Relaxed structures: amorphous SiO2/HfO2 with an oxide layer of 75% W and 25% Th

Each slab has the added oxide between SiO2 below and HfO2 above. Learned potentials melted, quenched and relaxed it. DFT then relaxed only its middle, for up to 12 steps.

A slab (Hf24O118Si24Th2W6), relaxed in r2SCAN:
174
Lattice="10.5 0 0 0 10.5 0 0 0 31" pbc="T T F"
O 1.498 8.148 5.41
O 4.139 8.991 5.54
O 9.318 9.075 5.512
O 3.448 6.298 5.83
O 6.758 9.815 5.779
Si 2.994 7.885 6.013
Si 0.307 8.926 6.201
O 0.81 10.486 6.304
Si 8.231 9.89 6.438
Si 5.265 9.789 6.466
O 5.073 0.924 6.64
O 8.931 0.849 6.83
O 4.364 3.748 6.871
O 0.397 2.699 7.082
Si 3.603 5.219 7.091
Si 0.012 1.104 7.193
Si 4.455 2.186 7.477
O 2.082 4.79 7.521
O 2.825 8.132 7.621
O 10.45 8.149 7.619
O 2.952 1.601 7.676
O 5.263 8.869 7.843
O 8.076 9.159 7.871
Si 1.056 3.74 8.191
O 4.382 6.175 8.198
O 8.307 6.559 8.29
Si 9.045 8.014 8.449
Si 4.171 7.804 8.479
O 0.596 0.721 8.691
O 5.297 2.321 8.876
Si 2.056 1.378 9.009
O 6.665 4.502 8.991
O 10.365 4.466 8.997
O 1.783 2.927 9.409
Si 7.597 5.73 9.514
Si 5.716 3.515 9.892
O 9.588 8.185 9.991
O 4.064 8.296 9.967
O 2.864 0.621 10.139
O 6.871 6.86 10.423
Si 9.873 4.13 10.53
O 4.362 4.1 10.595
O 8.474 4.9 10.573
O 5.455 0.424 10.962
O 9.84 2.537 10.974
O 6.509 2.849 11.159
Si 3.892 0.636 11.366
O 7.966 0.767 11.512
Si 9.812 8.692 11.531
O 10.234 10.288 11.494
O 0.148 4.973 11.647
Si 4.009 8.327 11.553
Si 9.484 1.181 11.824
Si 6.514 1.35 11.765
O 2.961 7.148 11.899
Si 7.011 7.382 11.966
Si 3.779 3.675 12.089
O 3.923 2.017 12.2
O 5.497 8.088 12.15
O 8.32 8.355 12.166
O 3.522 9.769 12.155
O 2.188 3.732 12.302
O 0.533 8.06 12.437
Si 1 4.585 12.943
O 6.883 6.303 13.124
Si 1.88 7.387 13.147
O 4.442 4.619 13.184
O 6.237 1.212 13.399
O 9.648 1.453 13.431
O 1.428 5.924 13.68
O 0.187 3.742 14.056
Th 4.964 6.507 14.265
O 2.927 7.885 14.256
Si 9.999 2.437 14.65
O 5.66 8.985 14.581
W 5.482 0.193 14.793
O 3.783 0.464 15.185
O 8.568 2.881 15.42
O 5.582 4.571 15.655
O 0.39 1.809 15.847
O 6.885 7.03 15.869
O 6.069 0.503 16.429
O 3.653 5.961 16.373
O 0.793 6.345 16.596
O 4.334 2.78 17.13
W 8.249 3.501 17.126
W 4.697 4.548 17.179
O 8.385 5.24 17.192
O 1.649 10.222 17.193
O 9.46 0.05 17.431
Th 3.856 0.556 17.632
W 0.42 0.936 17.559
W 2.132 6.365 17.639
W 7.293 7.033 17.559
O 8.917 7.814 17.839
O 6.734 2.986 17.858
O 9.643 2.858 18.027
O 2.778 8.021 17.966
O 5.937 5.585 18.064
O 6.13 8.29 18.105
O 2.176 1.928 18.234
O 2.832 4.637 18.156
O 1.341 6.428 19.387
O 0.181 1.095 19.514
O 4.53 1.646 19.605
O 7.613 6.838 19.713
Hf 2.759 3.067 19.816
O 4.211 9.566 19.757
O 7.86 1.63 19.919
O 4.557 4.146 19.864
O 7.947 4.126 19.914
O 4.341 6.97 19.942
Hf 9.395 8.197 19.863
O 0.779 9.054 19.909
O 0.846 3.829 20.008
O 7.77 9.372 19.972
Hf 2.621 8.108 20.149
Hf 6.218 2.864 20.183
Hf 6.003 8.15 20.221
Hf 9.563 2.79 20.276
O 2.46 1.43 21.133
O 9.709 6.645 21.134
Hf 0.761 0.145 21.303
Hf 4.268 0.374 21.342
Hf 0.906 5.417 21.314
Hf 7.866 5.542 21.346
Hf 7.834 0.283 21.411
Hf 4.379 5.551 21.392
O 6.029 1.462 21.642
O 2.512 6.699 21.634
O 2.696 4.172 21.732
O 6.131 6.697 21.693
O 9.647 1.437 21.767
O 6.163 4.165 21.811
O 9.547 9.388 21.768
O 2.591 9.452 21.795
O 5.976 9.455 21.805
O 9.598 4.207 21.859
O 0.844 0.072 23.482
O 4.329 0.065 23.476
O 7.849 0.067 23.481
O 0.846 5.321 23.476
O 4.345 5.317 23.48
O 7.827 5.32 23.481
O 0.839 2.798 23.679
O 4.338 2.788 23.663
O 7.834 2.794 23.669
O 0.844 8.044 23.669
O 4.342 8.04 23.671
O 7.845 8.044 23.678
Hf 2.592 3.911 23.96
Hf 6.084 3.914 23.964
Hf 9.586 3.909 23.962
Hf 2.593 9.162 23.962
Hf 6.092 9.155 23.96
Hf 9.596 9.163 23.968
Hf 0.84 1.325 25.065
Hf 4.336 1.325 25.057
Hf 7.837 1.327 25.059
Hf 0.844 6.578 25.059
Hf 4.341 6.574 25.063
Hf 7.84 6.573 25.065
O 2.588 0.034 25.437
O 6.087 0.033 25.424
O 9.594 0.035 25.439
O 2.593 5.284 25.431
O 6.086 5.282 25.442
O 9.589 5.284 25.428
O 2.593 2.476 25.488
O 6.084 2.474 25.488
O 9.582 2.475 25.487
O 2.591 7.726 25.489
O 6.091 7.724 25.491
O 9.596 7.724 25.491

A slab (Hf24O118Si24Th2W6), relaxed in r2SCAN:
174
Lattice="10.5 0 0 0 10.5 0 0 0 31" pbc="T T F"
O 9.98 6.447 5.459
O 8.835 9.25 5.479
O 1.002 4.284 5.805
O 8.344 1.584 5.886
Si 9.176 7.733 6.097
O 3.7 4.014 6.222
O 8.813 4.104 6.2
O 4.013 0.08 6.26
O 2.123 1.965 6.326
Si 10.143 5.045 6.299
O 7.734 7.048 6.289
O 5.351 8.254 6.253
Si 8.335 0.041 6.408
O 6.27 3.27 6.471
Si 2.203 3.553 6.631
Si 7.845 2.907 6.721
O 1.362 9.98 6.684
O 6.756 10.362 6.748
O 5.545 5.747 6.841
Si 2.582 0.539 6.913
Si 5.262 9.753 6.877
Si 5.084 4.227 7.039
Si 6.294 7.138 6.97
O 10.095 8.07 7.394
O 9.394 0.018 7.663
Si 0.196 9.522 7.749
O 10.331 5.324 7.901
O 1.98 3.914 8.219
O 7.871 2.614 8.336
O 2.798 0.661 8.512
O 6.611 7.559 8.518
O 4.989 9.603 8.464
O 4.756 4.007 8.608
Si 0.583 4.335 8.948
O 10.26 2.956 9.121
O 0.914 9.46 9.198
Si 6.063 8.797 9.396
Si 8.812 2.524 9.688
O 7.253 9.795 9.791
Si 2.152 10.337 9.769
Si 4.372 4.199 10.13
O 0.789 5.162 10.307
O 8.905 1.065 10.395
O 3.073 9.273 10.541
O 3.392 2.988 10.607
O 3.717 5.619 10.61
O 5.449 8.285 10.784
O 1.712 0.947 10.857
O 8.46 3.503 10.923
O 5.777 4.072 10.894
Si 8.008 10.412 11.066
Si 2.314 2.265 11.537
Si 4.192 8.865 11.626
O 8.884 9.207 11.768
Si 0.799 4.813 11.894
O 1.094 3.214 11.967
Si 3.533 5.989 12.207
O 7.042 0.45 12.251
O 4.596 10.226 12.42
Si 8.681 3.844 12.523
Si 5.798 4.007 12.511
O 9.841 5.023 12.546
O 3.736 7.577 12.502
O 2 5.618 12.612
O 5.51 2.445 12.841
Si 5.654 0.839 13.021
O 3.007 1.889 12.982
O 7.253 4.477 13.002
O 4.597 5.022 13.008
O 9.102 2.627 13.472
O 0.489 8.371 13.539
W 9.319 8.65 13.503
O 0.859 0.46 14.215
O 8.512 7.205 14.256
O 5.51 0.64 14.614
W 2.127 1.605 14.59
O 8.864 9.983 14.564
O 1.067 2.945 15.227
Th 9.405 1.607 15.463
O 7.226 2.223 15.639
O 10.332 5.59 15.659
O 3.145 1.006 15.85
O 7.609 5.08 15.781
Si 5.931 1.33 16.043
W 8.795 6.374 16.066
O 2.782 4.458 16.412
O 7.375 7.849 16.62
O 9.925 7.996 16.584
O 0.374 0.07 16.84
O 9.786 3.491 16.892
O 6.218 10.429 16.894
O 5.191 2.4 17.047
W 1.014 4.226 16.972
O 8.469 1.568 17.697
Th 7.474 3.694 17.73
W 0.081 9.132 17.822
O 8.683 5.958 17.916
W 6.714 8.934 17.869
O 0.885 5.624 18.032
Hf 3.848 3.807 18.055
O 5.191 8.081 18.128
O 1.644 8.306 18.148
O 1.642 3.018 18.171
O 5.572 4.891 18.259
O 8.629 9.496 18.302
O 3.236 5.364 19.278
Hf 8.668 0.842 19.503
O 3.652 2.442 19.5
O 6.587 10.17 19.509
O 0.174 10.347 19.468
O 6.852 2.284 19.637
O 7.084 7.568 19.59
O 10.254 7.839 19.615
Hf 5.01 6.469 19.732
Hf 1.673 6.726 19.663
O 3.355 0.044 19.814
O 10.219 2.225 19.772
Hf 1.728 1.389 20.016
Hf 8.834 6.415 19.995
O 3.401 7.717 19.973
Hf 5.104 1.112 20.146
O 8.358 4.471 20.174
O 0.21 5.452 20.601
O 5.812 5.18 20.958
Hf 10.23 3.577 21.241
O 8.621 10.088 21.216
Hf 6.797 3.561 21.332
Hf 6.845 8.915 21.289
Hf 10.458 9.139 21.311
Hf 3.364 9.158 21.335
O 1.575 10.35 21.528
O 1.481 2.553 21.592
O 1.529 7.73 21.625
O 5.218 7.661 21.639
O 5.175 10.172 21.584
O 5.279 2.299 21.727
O 8.588 7.508 21.724
O 8.579 2.496 21.805
O 3.356 3.587 23.391
O 6.86 3.591 23.393
O 10.357 3.588 23.388
O 3.371 8.841 23.398
O 6.867 8.842 23.403
O 10.362 8.838 23.4
O 3.362 1.065 23.588
O 6.862 1.068 23.595
O 10.362 1.064 23.582
O 3.362 6.317 23.586
O 6.862 6.318 23.593
O 10.362 6.317 23.586
Hf 1.611 2.182 23.872
Hf 5.111 2.183 23.879
Hf 8.613 2.183 23.876
Hf 1.613 7.433 23.881
Hf 5.114 7.434 23.885
Hf 8.614 7.436 23.886
Hf 3.358 4.847 24.972
Hf 6.861 4.848 24.977
Hf 10.36 4.846 24.971
Hf 3.363 10.099 24.98
Hf 6.864 10.1 24.984
Hf 10.364 10.101 24.978
O 1.609 3.557 25.341
O 5.109 3.557 25.346
O 8.611 3.559 25.345
O 1.616 8.808 25.35
O 1.61 0.75 25.404
O 5.11 0.75 25.409
O 8.617 0.751 25.405
O 1.611 5.997 25.402
O 5.108 5.997 25.408
O 8.613 5.998 25.406
O 5.114 8.81 25.355
O 8.614 8.809 25.358

A slab (Hf24O118Si24Th2W6), relaxed in r2SCAN:
174
Lattice="10.5 0 0 0 10.5 0 0 0 31" pbc="T T F"
O 6.786 10.088 5.485
O 1.712 0.873 5.614
O 9.535 0.22 5.69
O 4.285 0.281 5.678
O 4.627 8.132 5.744
O 7.779 2.079 6.044
O 3.583 2.873 6.037
O 4.343 5.45 5.992
O 2.183 6.984 6.06
Si 5.308 9.598 6.096
Si 8.001 0.454 6.223
Si 3.167 1.306 6.246
Si 0.483 0.132 6.425
O 9.868 6.897 6.369
Si 3.774 6.914 6.456
O 8.024 4.979 6.636
O 0.832 9.074 6.698
Si 4.42 4.039 6.82
Si 0.841 7.464 6.848
Si 7.532 3.424 6.968
O 5.934 3.531 7.027
Si 8.569 6.41 7.259
O 7.524 7.674 7.501
O 5.565 9.463 7.693
O 7.997 10.326 7.752
O 0.487 0.898 7.872
O 3.092 1.121 7.851
O 3.866 6.94 8.101
O 8.294 2.97 8.32
O 3.903 4.361 8.334
Si 7.041 9.083 8.254
O 1.005 6.893 8.371
Si 1.804 0.98 8.816
O 9.058 6.115 8.769
Si 3.947 5.738 9.207
Si 10.44 6.44 9.529
O 6.685 1.441 9.795
O 1.614 2.27 9.805
Si 7.813 2.613 9.836
O 5.484 5.851 9.777
O 6.986 9.236 9.841
O 2.113 10.236 9.863
O 4.679 10.36 10.291
Si 6.25 0.05 10.489
O 7.193 3.945 10.493
O 2.98 5.766 10.495
O 0.156 5.188 10.591
O 9.013 2.13 10.786
O 10.264 7.498 10.785
Si 6.025 4.909 10.983
Si 3.262 10.348 11.023
Si 1.823 2.303 11.417
O 4.727 4.049 11.472
O 3.06 1.292 11.761
Si 3.356 4.858 11.82
Si 10.331 6.226 11.858
O 2.186 3.755 12.007
O 6.648 0.023 12.056
O 9.263 10.337 12.083
Si 9.497 1.452 12.178
O 6.449 5.829 12.223
O 7.768 8.129 12.181
O 3.299 9.196 12.177
O 0.574 1.766 12.267
Si 7.907 9.652 12.643
O 8.974 5.914 12.69
Si 7.584 6.712 12.922
O 0.956 6.275 12.973
O 3.552 5.68 13.185
O 8.767 1.942 13.532
Si 3.637 9.156 13.761
O 5.08 8.671 14.234
O 3.407 0.247 14.252
O 5.678 2.189 14.339
O 7.817 9.729 14.256
O 7.17 7.023 14.461
O 2.449 8.314 14.52
O 2.974 3.248 14.742
Th 2.032 5.678 14.719
W 4.047 1.852 14.846
Th 7.869 1.338 15.438
O 0.346 10.17 15.375
O 0.248 7.351 15.578
W 6.562 8.487 15.589
O 7.693 3.71 15.878
W 1.221 8.834 15.971
O 6.284 10.196 16.111
O 3.03 6.43 16.515
O 8.152 8.336 16.541
O 4.25 1.546 16.588
O 5.546 7.603 16.811
O 2.862 9.569 16.805
O 9.316 1.704 17.079
O 5.597 4.929 17.391
W 7.203 4.101 17.517
O 0.58 5.92 17.636
O 1.902 1.366 17.739
O 8.363 5.554 17.695
Hf 9.378 7.256 17.688
O 0.577 8.675 17.74
O 6.524 2.397 17.822
W 3.495 0.384 17.977
Hf 4.301 6.325 17.961
O 4.98 9.859 18.421
Hf 0.109 1.739 18.492
O 0.664 3.681 18.67
O 2.965 4.763 19.089
W 1.171 5.333 19.222
O 8.005 7.868 19.217
O 4.205 1.637 19.295
O 7.955 3.633 19.345
O 2.411 7.202 19.447
O 10.22 10.424 19.359
O 2.57 10.168 19.476
O 5.126 7.18 19.645
O 7.298 0.322 19.747
O 10.363 7.058 19.668
Hf 6.321 8.992 19.712
Hf 6.295 2.267 19.941
Hf 0.982 8.867 19.864
O 5.401 4.052 20.216
O 9.999 2.06 20.513
O 0.234 4.913 20.795
Hf 8.951 0.3 20.969
Hf 3.694 3.676 21.03
Hf 3.69 0.466 21.125
Hf 9.019 3.787 21.066
Hf 3.67 7.436 21.068
Hf 8.841 7.374 21.067
O 4.874 9.243 21.118
O 10.103 9.015 21.355
O 5.052 1.874 21.537
O 2.429 2.056 21.516
O 8.001 5.573 21.512
O 7.553 8.928 21.514
O 7.725 2.131 21.553
O 2.925 5.543 21.567
O 2.322 8.93 21.551
O 3.647 0.285 23.195
O 8.896 0.282 23.193
O 3.647 3.788 23.195
O 8.898 3.784 23.192
O 3.647 7.287 23.194
O 8.896 7.283 23.192
O 1.119 0.286 23.39
O 6.368 0.284 23.388
O 1.118 3.784 23.391
O 6.369 3.783 23.389
O 1.119 7.285 23.389
O 6.368 7.283 23.388
Hf 2.231 2.035 23.678
Hf 7.481 2.034 23.674
Hf 2.232 5.537 23.678
Hf 7.482 5.534 23.675
Hf 2.233 9.036 23.677
Hf 7.481 9.034 23.675
Hf 4.895 0.283 24.779
Hf 10.145 0.283 24.779
Hf 4.896 3.784 24.78
Hf 10.144 3.783 24.778
Hf 4.895 7.283 24.778
Hf 10.144 7.283 24.778
O 8.847 2.036 25.15
O 8.847 9.034 25.15
O 0.789 2.033 25.202
O 3.598 2.037 25.153
O 6.04 2.033 25.201
O 0.788 5.534 25.2
O 3.598 5.54 25.154
O 6.04 5.532 25.2
O 8.848 5.535 25.151
O 0.789 9.034 25.202
O 3.598 9.036 25.153
O 6.041 9.033 25.198

A slab (Hf24O118Si24Th2W6), relaxed in r2SCAN:
174
Lattice="10.5 0 0 0 10.5 0 0 0 30" pbc="T T F"
O 9.969 1.146 5.148
O 10.209 9.089 5.06
O 5.078 9.391 5.125
O 7.659 10.104 5.051
O 5.818 1.536 5.165
O 4.571 6.675 5.241
O 2.568 8.235 5.261
O 1.618 2.688 5.411
Si 6.171 0 5.626
O 4.926 4.071 5.612
Si 9.177 10.267 5.581
O 2.42 5.132 5.652
Si 4.148 8.184 5.715
O 7.561 3.459 5.8
Si 1.2 8.951 5.774
O 1.77 10.483 5.786
Si 0.911 1.338 5.917
Si 6.017 2.934 6.004
Si 4.015 5.354 6.029
Si 1.333 4.062 6.245
O 10.188 4.301 6.252
Si 8.727 3.839 6.889
O 0.701 8.116 7.079
O 9.097 10.41 7.221
O 6.209 0.022 7.256
O 4.386 8.223 7.337
O 0.667 1.459 7.516
O 5.759 2.565 7.575
O 4.184 5.686 7.638
O 1.819 3.884 7.767
O 8.077 5.046 7.75
O 8.884 2.545 7.862
Si 9.695 1.157 8.107
Si 5.887 1.155 8.366
Si 4.749 7.035 8.398
O 6.361 6.863 8.608
Si 0.97 7.788 8.613
O 1.442 6.251 8.835
Si 7.363 5.675 9.034
Si 1.79 4.695 9.147
O 2.115 8.79 9.135
O 4.547 0.875 9.208
O 7.14 0.993 9.404
O 10.141 8.24 9.415
O 9.932 0.835 9.672
O 3.179 4.337 9.921
O 8.448 6.434 9.916
O 4.154 7.455 9.861
O 6.712 4.549 10.027
O 0.594 4.143 10.092
Si 8.928 7.891 10.381
O 7.814 9.067 10.439
Si 2.963 8.44 10.477
Si 7.307 0.096 10.765
Si 4.398 0.656 10.812
O 3.452 9.886 11.08
Si 9.988 0.879 11.305
O 3.893 2.098 11.403
Si 3.532 3.705 11.379
O 5.84 0.22 11.45
Si 6.475 4.465 11.628
O 2.035 7.758 11.592
O 8.411 0.751 11.744
Si 0.591 3.798 11.675
O 0.03 2.303 11.867
O 4.862 4.532 11.889
O 9.443 7.443 11.882
O 0.302 10.17 11.964
O 2.14 3.898 12.23
O 6.903 2.997 12.274
O 10.092 4.853 12.391
O 7.479 5.513 12.39
Si 9.014 6.028 12.686
Th 0.857 8.55 13.365
O 7.059 8.063 13.739
W 6.587 2.442 14.036
O 3.128 8.048 14.052
O 9.321 6.586 14.158
O 6.42 0.771 14.411
O 5.054 3.216 14.429
O 9.495 9.148 14.738
O 1.577 10.481 14.766
W 8.146 7.991 15.049
O 7.745 3.139 15.218
O 3.209 5.25 15.233
W 3.265 7.031 15.501
O 1.264 7.413 15.65
O 2.625 2.457 15.844
O 5.032 7.173 15.808
W 2.056 0.816 16.233
Hf 4.188 3.777 16.339
O 7.948 6.524 16.259
O 7.109 8.847 16.414
O 5.914 4.798 16.949
O 3.466 10.468 16.874
O 5.443 2.246 16.973
Hf 7.226 3.218 17.262
O 3.045 7.409 17.343
O 0.657 0.889 17.386
O 7.923 1.263 17.412
Hf 6.364 6.841 17.382
Th 5.898 10.466 17.51
Hf 0.986 7.743 17.642
O 9.874 8.928 17.773
O 3.34 4.14 18.073
O 8.858 4.23 18.151
O 5.263 8.453 18.287
Hf 9.422 0.341 18.436
O 10.485 6.658 18.937
O 1.986 8.912 19.025
O 7.515 6.669 19.139
O 4.951 5.968 19.244
O 7.715 9.639 19.161
O 6.979 3.009 19.341
O 2.497 6.075 19.423
Hf 3.695 7.751 19.432
O 9.491 2.045 19.747
Hf 9.107 8.033 19.693
O 5.409 0.468 19.791
W 8.943 3.722 19.868
W 3.746 4.45 19.873
O 4.033 2.669 19.97
O 10.041 10.01 20.136
O 10.395 4.526 20.511
Hf 6.376 6.259 20.818
Hf 6.501 9.636 20.848
Hf 5.886 2.319 20.852
Hf 1.068 6.192 20.855
O 5.199 7.957 20.881
Hf 1.351 9.621 20.926
O 5.264 4.439 21.071
O 7.852 4.489 21.219
O 10.388 7.75 21.207
O 2.47 0.589 21.337
O 2.54 4.523 21.262
O 2.517 7.849 21.296
O 7.728 7.902 21.314
O 7.325 0.913 21.395
O 1.228 2.594 22.973
O 6.478 2.596 22.977
O 1.233 6.097 22.975
O 6.481 6.095 22.976
O 1.231 9.598 22.976
O 6.481 9.597 22.977
O 3.756 2.596 23.175
O 9.007 2.595 23.172
O 3.76 6.094 23.173
O 9.009 6.095 23.17
O 3.759 9.596 23.173
O 9.008 9.595 23.179
Hf 2.646 0.844 23.458
Hf 7.896 0.845 23.462
Hf 2.646 4.345 23.459
Hf 7.895 4.345 23.459
Hf 2.648 7.845 23.459
Hf 7.897 7.845 23.461
Hf 5.231 2.595 24.564
Hf 10.483 2.594 24.56
Hf 5.234 6.093 24.563
Hf 10.482 6.094 24.561
Hf 5.233 9.595 24.562
Hf 10.485 9.594 24.564
O 1.281 0.846 24.932
O 6.529 0.847 24.935
O 1.278 4.345 24.93
O 6.529 4.344 24.933
O 1.28 7.846 24.931
O 6.53 7.843 24.933
O 4.088 0.846 24.986
O 9.339 0.847 24.988
O 4.087 4.346 24.988
O 9.337 4.345 24.983
O 4.089 7.846 24.985
O 9.339 7.842 24.987

A slab (Hf24O118Si24Th2W6), relaxed in r2SCAN:
174
Lattice="10.5 0 0 0 10.5 0 0 0 31" pbc="T T F"
O 7.376 3.233 5.187
O 6.539 0.26 5.596
Si 7.037 1.801 5.973
O 9.09 5.178 6.088
O 6.461 5.6 6.142
Si 7.638 4.477 6.228
O 8.537 1.467 6.5
O 4.227 7.091 6.601
O 10.352 9.984 6.557
O 5.668 2.308 6.712
O 6.605 8.215 6.66
O 0.634 2.072 6.781
O 10.481 7.232 6.816
Si 6.073 9.755 6.812
O 4.453 9.65 6.949
Si 5.798 6.813 6.971
Si 9.944 0.983 7.087
O 2.06 8.692 7.083
O 3.15 3.108 7.178
O 0.946 4.693 7.189
Si 10.15 5.696 7.213
Si 0.469 8.68 7.333
Si 3.575 8.362 7.419
Si 1.544 3.213 7.519
O 7.687 3.846 7.726
Si 4.573 2.698 7.838
O 6.627 10.364 8.228
O 5.784 6.479 8.578
O 9.738 0.863 8.688
O 9.519 5.755 8.706
O 4.537 1.378 8.794
O 5.279 3.87 8.753
O 0.088 8.867 8.915
O 3.736 7.984 9.008
O 1.504 2.949 9.106
Si 6.876 3.673 9.111
Si 5.978 0.838 9.36
O 6.986 2.12 9.546
Si 0.029 10.283 9.628
O 1.516 0.397 9.718
Si 4.795 7.019 9.75
O 7.507 4.731 10.142
Si 8.732 5.821 10.111
Si 1.503 1.901 10.336
O 8.163 7.343 10.297
O 3.848 5.929 10.437
O 5.884 0.2 10.828
O 5.674 7.694 10.936
O 9.921 10.145 11.119
O 0.098 2.137 11.185
O 2.725 1.793 11.373
O 9.55 5.509 11.496
Si 7.178 7.744 11.528
O 2.735 4.207 11.91
Si 3.31 5.692 11.931
Si 9.697 1.027 11.956
O 8.102 1.218 12.008
Si 6.84 0.193 12.144
O 7.392 9.176 12.233
O 1.933 6.545 12.329
Si 3.162 2.8 12.55
O 7.535 6.665 12.715
O 4.776 2.747 12.755
O 4.408 5.992 13.041
Si 8.996 5.964 12.969
O 6.028 0.604 13.483
O 10.254 0.939 13.49
O 10.074 7.03 13.612
Si 5.676 2.131 13.973
O 2.449 2.626 13.973
O 7.08 2.932 14.045
O 8.897 4.751 14.037
W 1.38 6.682 14.095
O 2.669 7.754 14.565
O 1.682 5.08 14.709
Si 7.647 4.161 14.918
Th 5.057 6.817 15.017
O 6.637 5.313 15.247
W 0.225 0.645 15.257
O 1.86 0.23 15.402
O 4.882 2.339 15.359
O 6.841 8.185 15.358
Hf 3.274 3.51 15.602
O 9.841 9.696 15.731
O 7.614 0.887 16.109
O 3.966 5.255 16.069
O 0.672 7.213 16.109
O 8.101 3.519 16.393
O 4.246 8.768 16.396
O 10.341 1.985 16.47
Th 7.756 9.19 16.858
O 2.361 2.993 17.23
W 8.155 1.984 17.431
O 10.311 4.949 17.503
W 0.059 6.703 17.675
O 9.045 7.56 18.02
O 9.052 0.346 18.111
W 4.087 9.201 18.072
O 2.878 0.012 18.241
Hf 0.731 3.249 18.187
O 5.87 9.796 18.311
O 6.077 6.505 18.386
O 6.771 1.872 18.555
O 9.331 2.643 18.827
O 3.564 7.664 18.831
O 1.193 6.943 19.023
O 1.06 1.95 19.756
O 1.389 4.467 19.785
O 7.484 4.633 19.887
O 4.504 4.684 19.906
Hf 9.746 0.758 20.024
W 6.153 5.891 19.988
Hf 6.013 0.642 20.141
O 4.336 1.868 20.064
O 0.842 9.976 20.064
Hf 2.819 6.02 20.191
O 4.306 9.855 20.167
O 7.905 10.281 20.248
Hf 2.639 0.748 20.336
O 7.076 7.264 20.777
O 4.674 6.816 20.987
O 9.651 7.641 21.342
O 6.419 2.203 21.429
O 9.56 2.271 21.394
Hf 4.464 3.356 21.499
Hf 0.895 3.463 21.516
O 2.378 7.517 21.471
Hf 7.983 3.614 21.587
Hf 0.734 8.687 21.597
Hf 8.045 8.791 21.608
Hf 4.217 8.601 21.69
O 2.585 2.272 21.774
O 2.696 4.822 21.963
O 6.053 9.773 21.988
O 6.125 4.718 22.056
O 9.707 4.684 22.066
O 2.632 10.022 22.055
O 9.688 10.12 22.067
O 0.899 3.596 23.694
O 4.393 3.597 23.693
O 7.896 3.601 23.688
O 0.894 8.847 23.691
O 4.402 8.848 23.689
O 7.893 8.849 23.691
O 0.895 0.872 23.891
O 4.399 0.872 23.884
O 7.897 0.877 23.875
O 0.899 6.122 23.886
O 4.396 6.124 23.882
O 7.896 6.125 23.884
Hf 2.647 5.007 24.178
Hf 6.145 5.009 24.174
Hf 9.646 5.011 24.174
Hf 2.646 10.26 24.174
Hf 6.149 10.257 24.173
Hf 9.644 10.26 24.175
Hf 0.896 2.345 25.278
Hf 4.398 2.342 25.276
Hf 7.896 2.344 25.27
Hf 0.897 7.593 25.274
Hf 4.398 7.593 25.274
Hf 7.895 7.594 25.275
O 6.145 3.634 25.644
O 9.645 3.637 25.645
O 2.647 8.886 25.643
O 6.146 8.886 25.649
O 9.641 8.887 25.646
O 2.648 1.194 25.701
O 6.151 1.192 25.698
O 9.642 1.196 25.701
O 2.646 3.635 25.652
O 2.648 6.446 25.702
O 6.145 6.443 25.701
O 9.646 6.445 25.7
